Relaxed structures from a DFT study of these cases:
- an O vacancy near the interface of amorphous Al2O3 on amorphous InGaZn4O7
- an O vacancy with added 2 H near the interface of amorphous Al2O3 on amorphous InGaZn4O7

They can include metastable forms and reference structures, such as a clean host or a free molecule. Learned potentials proposed many of the starting structures, and made any amorphous part.

A periodic cell (Al52Ga11H2In11O154Zn44, charge +3, net moment 1 μB), relaxed in HSE06:
274
Lattice="11 0 0 0 11 0 0 0 25.5228" pbc="T T T"
O 2.18 0.334 0.011
Al 3.62 1.365 0.03
Zn 3.57 4.401 0.038
O 5.514 3.901 0.149
Zn 0.551 1.349 0.151
O 8.564 7.789 0.199
Al 10.683 4.608 0.346
Zn 2.273 6.969 0.332
Zn 10.528 7.932 0.414
Zn 5.1 8.677 0.383
Ga 6.648 0.524 0.488
O 6.996 9.754 0.599
In 7.579 5.873 0.654
O 3.208 8.846 0.769
Zn 8.626 2.334 1.378
O 3 5.622 1.433
O 6.039 7.247 1.451
O 3.968 1.882 1.688
O 10.431 1.578 1.811
O 7.779 4.023 2.043
O 6.884 1.393 2.095
O 10.841 4.503 2.145
O 0.866 7.627 2.098
In 7.752 8.503 2.141
In 5.733 3.218 2.205
Zn 4.472 6.545 2.353
Zn 1.353 5.736 2.55
O 8.688 6.654 2.623
Zn 2.377 8.898 2.587
Zn 10.703 10.906 2.73
Ga 3.063 0.969 3.017
O 9.536 9.39 2.978
O 1.677 10.689 3.033
Zn 0.344 2.804 3.123
O 4.907 4.893 3.274
Zn 10.463 7.687 3.505
In 8.942 4.834 3.624
O 3.814 7.924 3.615
O 6.994 9.677 3.708
Zn 6.287 0.648 3.807
O 2.168 2.437 3.794
O 4.385 10.993 3.83
O 5.468 2.52 4.303
O 1.957 5.459 4.431
Zn 5.288 8.963 4.428
In 3.456 3.877 4.525
Ga 8.694 10.046 4.643
O 10.221 3.37 4.718
O 10.302 0.178 4.773
Zn 5.784 5.74 4.792
O 0.936 8.385 4.853
Zn 1.093 10.339 5.037
O 9.956 6.303 5.059
Zn 2.623 7.309 5.052
O 7.577 4.971 5.269
O 7.683 0.5 5.433
O 6.39 7.372 5.535
Zn 4.235 0.457 5.708
In 0.407 4.838 5.733
Zn 9.591 1.665 5.827
O 8.942 8.657 5.834
Ga 8.16 6.856 5.888
O 4.617 4.65 6.033
In 6.335 3.215 6.083
O 2.384 0.189 6.218
O 5.075 9.733 6.204
In 10.786 7.962 6.571
O 1.768 3.561 6.715
O 3.276 7.698 6.827
Zn 6.599 10.782 6.924
O 5.331 1.457 7.013
Zn 1.513 1.649 6.998
O 8.067 2.268 6.97
Zn 5.334 8.09 7.19
O 0.573 6.157 7.424
Zn 2.785 9.556 7.441
O 10.689 1.469 7.607
O 0.793 9.36 7.633
O 8.711 6.86 7.73
Zn 4.713 5.114 7.908
O 6.314 4.016 8.095
Zn 2.331 6.795 8.212
Ga 1.988 3.822 8.538
O 5.618 6.729 8.523
O 6.774 9.631 8.457
Zn 4.201 1.167 8.562
Zn 0.053 10.787 8.643
Zn 9.917 2.805 8.728
Zn 6.958 2.344 8.765
Zn 7.337 5.619 8.76
Zn 10.236 5.725 8.898
O 3.833 10.294 8.936
O 2.568 2.13 8.984
O 3.16 5.099 9.092
In 8.333 8.475 9.117
O 8.82 4.388 9.239
O 0.43 4.002 9.474
O 9.508 10.089 9.693
O 5.663 1.404 9.915
O 2.414 7.707 9.858
O 8.539 2.009 10.034
Zn 5.692 10.221 10.061
O 10.427 7.087 10.26
O 1.148 10.962 10.29
O 7.553 7.047 10.411
Zn 5.555 7.283 10.375
In 2.842 9.617 10.688
Ga 8.535 0.322 10.764
In 2.123 1.678 11.024
Ga 8.401 3.675 11.013
Ga 1.073 7.279 10.979
Zn 3.529 5.134 11.086
O 4.756 8.84 11.228
O 6.605 3.861 11.326
Ga 5.421 2.421 11.399
Zn 0.381 4.392 11.421
Zn 10.772 9.958 11.412
O 7.149 10.373 11.362
O 3.761 3.238 11.672
O 9.556 4.895 11.807
Zn 8.99 6.935 11.757
O 3.437 0.317 11.884
O 4.931 6.156 11.944
O 1.725 5.769 11.972
O 1.214 8.774 12.038
O 9.722 0.413 12.15
O 0.714 2.65 12.195
Zn 6.436 5.272 12.734
O 9.411 8.634 12.669
Zn 4.8 7.911 12.946
O 8.477 2.732 12.989
Zn 7.772 9.623 13.026
O 5.641 1.568 13.111
Ga 10.165 1.91 13.116
Al 4.098 0.555 13.476
O 7.961 6.162 13.627
Zn 0.037 8.578 13.687
Zn 4.182 3.399 13.782
Zn 9.3 4.832 13.765
Al 1.967 6.095 13.757
O 3.139 7.428 14.008
Ga 7.055 2.348 14.124
O 6.384 8.354 14.104
Zn 1.51 2.634 14.225
O 3.235 1.778 14.318
O 6.089 4.033 14.311
O 0.38 6.723 14.279
O 0.175 1.173 14.402
O 10.602 3.728 14.449
O 2.642 4.559 14.36
O 4.216 9.984 14.39
O 7.21 10.701 14.595
O 1.263 9.614 14.848
Al 7.566 7.282 14.974
Al 2.86 8.892 14.993
H 4.037 6.397 15.227
Al 5.823 9.792 15.265
Al 0.338 10.952 15.577
O 7.785 1.912 15.781
O 9.101 7.723 15.847
O 9.67 10.375 15.945
Al 8.114 0.202 15.999
Al 5.957 4.71 16.048
O 4.181 5.802 15.987
Al 0.009 6.789 16.023
O 6.619 6.398 16.147
Al 10.776 3.799 16.171
Al 2.984 4.311 16.2
O 1.503 3.236 16.297
O 4.606 3.369 16.27
H 1.569 6.028 16.27
O 5.342 0.19 16.567
O 10.105 5.408 16.624
O 3.119 8.307 16.632
O 6.464 8.936 16.697
O 7.451 4.184 16.951
Al 9.669 8.956 17.004
O 0.861 0.534 17.065
Al 4.849 1.815 17.148
O 0.286 8.224 17.085
O 9.851 2.891 17.289
Al 1.588 1.965 17.583
Al 7.967 2.529 17.552
Al 8.623 5.315 17.629
Al 3.48 6.541 17.563
O 7.737 0.078 17.744
Al 6.407 7.461 17.784
O 3.279 1.54 17.935
O 3.003 4.803 17.912
Al 1.848 8.659 17.89
Al 6.095 10.279 18.005
O 6.18 2.392 18.213
O 5.036 6.5 18.426
O 7.788 6.598 18.5
O 2.378 7.227 18.701
O 9.43 9.451 18.682
O 2.22 10.061 18.838
O 1.097 2.962 18.941
O 5.889 8.811 19.036
O 8.774 1.931 19.13
Al 10.198 3.074 19.159
O 9.181 4.587 19.172
O 5.107 0.174 19.334
Al 8.935 0.171 19.274
Al 3.343 0.353 19.268
Al 2.499 4.218 19.511
Al 5.753 3.129 19.744
O 3.948 3.154 20.081
O 6.466 4.726 20.073
O 1.124 5.306 20.1
Al 5.192 5.947 20.118
O 0.701 8.446 20.134
Al 9.972 8.55 20.084
Al 8.166 5.651 20.192
O 10.662 0.272 20.257
Al 1.989 6.983 20.393
Al 1.172 10.173 20.433
O 9.259 7.058 20.465
O 3.559 5.605 20.637
Al 5.012 8.669 20.581
O 7.739 10.809 20.565
O 2.437 0.452 20.788
Al 6.105 0.381 20.911
O 10.549 3.024 20.972
O 3.285 8.36 20.995
O 5.887 2.106 21.162
O 5.849 7.193 21.191
Al 0.578 4.359 21.451
Al 10.747 1.421 21.697
O 9.521 9.219 21.671
O 5.274 10.009 21.662
Al 4.224 2.673 21.849
O 8.389 5.575 22.044
O 2.21 3.767 22.051
O 1.826 6.654 22.164
Al 9.017 7.325 22.209
Al 8.392 10.501 22.243
O 0.933 10.116 22.354
O 9.225 1.138 22.524
Al 3.286 5.361 22.526
Al 2.347 0.347 22.585
O 3.952 1.177 22.767
O 4.716 4.12 22.811
Al 2.973 8.098 22.767
O 6.82 0.355 22.968
O 1.063 1.637 22.961
O 10.797 4.822 22.982
O 7.625 7.962 23.024
Al 5.969 7.253 23.1
O 4.208 6.858 23.166
O 10.431 7.516 23.283
O 7.56 3.412 23.397
Al 8.965 4.602 23.355
Al 10.606 9.339 23.376
Al 5.054 10.588 23.389
Al 7.887 1.69 23.531
O 3.244 9.875 23.491
Al 0.808 6.374 23.667
Al 1.643 3.291 23.787
O 8.95 9.973 23.911
Al 6.046 4.248 23.993
O 2.281 5.114 24.097
O 5.753 8.901 24.098
O 6.527 5.912 24.228
O 1.924 7.898 24.224
Al 7.697 8.91 24.571
O 3.013 2.752 24.762
Al 2.116 9.595 25.012
O 5.049 0.431 25.078
O 0.395 3.191 25.117
O 9.075 4.771 25.134
O 0.294 9.576 25.083
O 8.008 1.498 25.253
O 0.35 6.171 25.438

A periodic cell (Al52Ga11H2In11O154Zn44, charge +1, net moment 1 μB), relaxed in HSE06:
274
Lattice="11 0 0 0 11 0 0 0 25.5228" pbc="T T T"
Al 3.624 1.341 0.023
Zn 3.576 4.378 0.044
O 5.518 3.869 0.15
Zn 0.558 1.332 0.184
O 8.568 7.757 0.171
Al 10.691 4.575 0.332
Zn 2.239 6.971 0.371
Zn 10.518 7.896 0.425
Zn 5.096 8.631 0.378
Ga 6.642 0.487 0.501
O 7.003 9.719 0.578
In 7.578 5.815 0.667
O 3.205 8.841 0.764
Zn 8.62 2.286 1.401
O 3.001 5.602 1.418
O 6.015 7.198 1.415
O 3.967 1.852 1.68
O 10.43 1.538 1.809
O 7.767 3.965 2.041
O 6.876 1.348 2.102
O 10.87 4.459 2.112
O 0.878 7.589 2.081
In 7.748 8.437 2.121
In 5.727 3.179 2.252
Zn 4.472 6.505 2.369
O 8.65 6.562 2.533
Zn 1.367 5.675 2.563
Zn 2.376 8.883 2.597
Zn 10.686 10.883 2.769
Ga 3.075 0.953 3.032
O 9.542 9.327 2.974
O 1.685 10.678 3.013
Zn 0.335 2.772 3.153
O 4.884 4.851 3.289
Zn 10.511 7.67 3.521
In 8.942 4.798 3.617
O 3.807 7.906 3.604
O 6.978 9.578 3.651
O 2.179 2.413 3.804
O 4.415 10.991 3.833
Zn 6.345 0.629 3.855
O 5.536 2.505 4.37
O 1.956 5.45 4.439
Zn 5.265 8.985 4.4
In 3.446 3.849 4.617
Ga 8.664 9.982 4.628
O 10.206 3.372 4.687
O 10.298 0.145 4.779
Zn 5.792 5.705 4.792
O 0.968 8.408 4.841
O 9.951 6.334 5.005
Zn 1.11 10.367 5.035
Zn 2.625 7.28 5.051
O 7.594 4.982 5.27
O 7.683 0.395 5.387
O 6.395 7.359 5.51
Zn 4.293 0.51 5.709
In 0.375 4.828 5.731
Zn 9.416 1.545 5.906
Ga 8.168 6.839 5.89
O 8.941 8.65 5.889
O 4.659 4.647 6.055
O 2.427 0.212 6.195
In 6.46 3.221 6.16
O 5.059 9.729 6.208
In 10.823 8.009 6.565
O 1.824 3.567 6.674
O 3.267 7.691 6.826
Zn 1.461 1.663 6.898
Zn 6.629 10.747 6.926
O 5.399 1.438 7.058
O 8.194 2.457 7.143
Zn 5.306 8.028 7.094
O 0.556 6.187 7.401
Zn 2.848 9.588 7.408
O 10.706 1.446 7.602
O 8.66 6.81 7.741
O 0.852 9.37 7.668
Zn 4.652 5.08 7.931
O 6.222 4.016 8.196
Zn 2.299 6.807 8.214
Zn 9.678 2.852 8.517
Ga 1.944 3.799 8.518
O 5.574 6.728 8.495
O 6.779 9.637 8.511
Zn 4.2 1.207 8.563
Zn 0.073 10.823 8.642
Zn 6.965 2.323 8.754
Zn 7.282 5.592 8.786
Zn 10.203 5.721 8.865
O 2.575 2.144 9.012
O 3.865 10.306 8.964
O 3.105 5.095 9.12
In 8.386 8.475 9.066
O 0.364 4.023 9.39
O 8.767 4.459 9.357
O 9.505 10.114 9.704
O 2.425 7.674 9.892
O 5.646 1.445 9.957
O 8.526 2.033 10.083
Zn 5.688 10.334 10.075
O 10.396 7.124 10.22
Zn 5.6 7.565 10.169
O 1.16 10.966 10.305
O 7.491 7.118 10.425
In 2.816 9.606 10.667
Ga 8.523 0.345 10.781
In 2.143 1.678 11.037
Ga 1.039 7.265 10.975
Ga 8.401 3.68 11.074
Zn 3.413 5.07 11.086
Zn 0.331 4.361 11.321
O 4.735 8.789 11.264
Ga 5.417 2.482 11.427
O 6.589 3.936 11.388
Zn 10.76 9.972 11.381
O 7.112 10.43 11.406
O 3.732 3.226 11.689
Zn 8.962 6.969 11.71
O 3.47 0.278 11.859
O 9.562 4.944 11.852
O 1.668 5.753 11.985
O 1.164 8.772 12.017
O 9.705 0.376 12.187
O 0.685 2.651 12.165
O 4.766 5.973 12.405
O 9.387 8.626 12.69
Zn 6.594 5.244 12.841
O 8.45 2.675 12.939
Zn 4.77 8.016 13.021
Zn 7.789 9.661 13.035
Ga 10.147 1.917 13.097
O 5.609 1.625 13.167
H 4.303 5.764 13.231
Al 4.088 0.537 13.458
O 8.026 6.235 13.671
Zn 0.029 8.596 13.671
Zn 9.634 5.195 13.794
Al 1.924 6.092 13.792
Zn 4.233 3.286 13.947
O 2.994 7.505 13.893
Ga 7.089 2.397 14.149
O 6.374 8.355 14.14
Zn 1.485 2.703 14.188
O 3.137 1.703 14.271
O 2.659 4.557 14.331
O 0.263 6.666 14.254
O 0.147 1.217 14.412
O 10.604 3.751 14.444
O 6.137 4.051 14.371
O 4.223 9.965 14.374
O 7.211 10.685 14.626
O 1.237 9.619 14.848
Al 7.593 7.331 15.01
Al 2.837 8.883 14.979
Al 5.819 9.779 15.293
Al 0.349 10.989 15.566
O 7.791 1.908 15.801
O 9.152 7.763 15.864
Al 8.124 0.204 16.012
O 4.282 5.688 16.04
Al 10.974 6.809 16.04
O 9.69 10.405 15.967
Al 5.888 4.788 16.075
O 4.571 3.223 16.175
Al 10.777 3.801 16.166
Al 3.058 4.321 16.195
H 1.55 6.078 16.203
O 6.753 6.407 16.221
O 1.515 3.268 16.294
O 5.33 0.141 16.585
O 10.071 5.412 16.614
O 3.149 8.323 16.605
O 6.487 8.922 16.716
O 7.382 4.175 17.001
Al 9.719 8.992 17.02
O 0.884 0.55 17.057
Al 4.841 1.766 17.146
O 0.316 8.226 17.105
O 9.846 2.891 17.279
Al 3.566 6.484 17.498
Al 1.609 1.987 17.565
Al 7.952 2.54 17.556
Al 8.566 5.325 17.607
O 7.745 0.053 17.754
Al 6.44 7.459 17.814
O 3.008 4.756 17.929
Al 1.905 8.622 17.876
O 3.28 1.519 17.953
Al 6.109 10.259 18.02
O 6.162 2.351 18.216
O 5.07 6.509 18.46
O 7.804 6.601 18.563
O 2.444 7.184 18.665
O 9.448 9.439 18.7
O 2.23 10.033 18.832
O 1.093 2.942 18.943
O 8.776 1.918 19.122
Al 10.197 3.069 19.141
O 9.173 4.572 19.145
O 5.933 8.805 19.062
O 5.107 0.146 19.345
Al 8.942 0.159 19.278
Al 3.344 0.326 19.268
Al 2.502 4.19 19.516
Al 5.748 3.1 19.742
O 3.948 3.12 20.092
O 6.47 4.69 20.077
O 1.132 5.293 20.088
Al 5.206 5.919 20.125
O 0.73 8.417 20.122
Al 10 8.512 20.084
Al 8.184 5.63 20.189
O 10.671 0.259 20.257
Al 2.027 6.953 20.364
Al 1.18 10.148 20.426
O 9.323 7.008 20.48
O 3.571 5.576 20.64
Al 5.032 8.638 20.584
O 7.747 10.796 20.566
O 2.445 0.417 20.788
Al 6.11 0.354 20.92
O 10.539 3.02 20.962
O 3.306 8.328 20.986
O 5.896 2.08 21.162
O 5.865 7.163 21.198
Al 0.574 4.355 21.441
Al 10.749 1.417 21.685
O 9.529 9.195 21.657
O 5.286 9.978 21.665
Al 4.238 2.641 21.851
O 2.202 3.75 22.034
O 8.378 5.554 22.04
O 1.836 6.635 22.148
Al 9.03 7.298 22.209
Al 8.405 10.478 22.238
O 0.941 10.081 22.351
O 9.232 1.12 22.521
Al 3.288 5.332 22.522
Al 2.349 0.317 22.585
O 3.957 1.144 22.76
O 4.718 4.088 22.809
Al 2.981 8.063 22.76
O 1.073 1.615 22.932
O 6.828 0.327 22.962
O 10.788 4.814 22.965
O 7.634 7.943 23.012
Al 5.98 7.219 23.1
O 4.217 6.823 23.158
O 10.444 7.495 23.274
O 7.559 3.379 23.39
Al 8.958 4.58 23.351
Al 10.617 9.311 23.378
Al 5.059 10.549 23.392
Al 7.893 1.66 23.539
O 3.252 9.841 23.478
Al 0.822 6.351 23.662
Al 1.652 3.262 23.774
O 8.961 9.949 23.899
Al 6.046 4.215 23.999
O 2.278 5.081 24.081
O 5.752 8.865 24.089
O 6.542 5.875 24.212
O 1.94 7.862 24.221
Al 7.705 8.886 24.565
O 3.026 2.731 24.748
Al 2.12 9.568 25.003
O 5.05 0.401 25.07
O 0.397 3.158 25.088
O 9.08 4.734 25.122
O 0.301 9.536 25.078
O 8.002 1.462 25.257
O 0.347 6.143 25.42
O 2.179 0.318 25.48
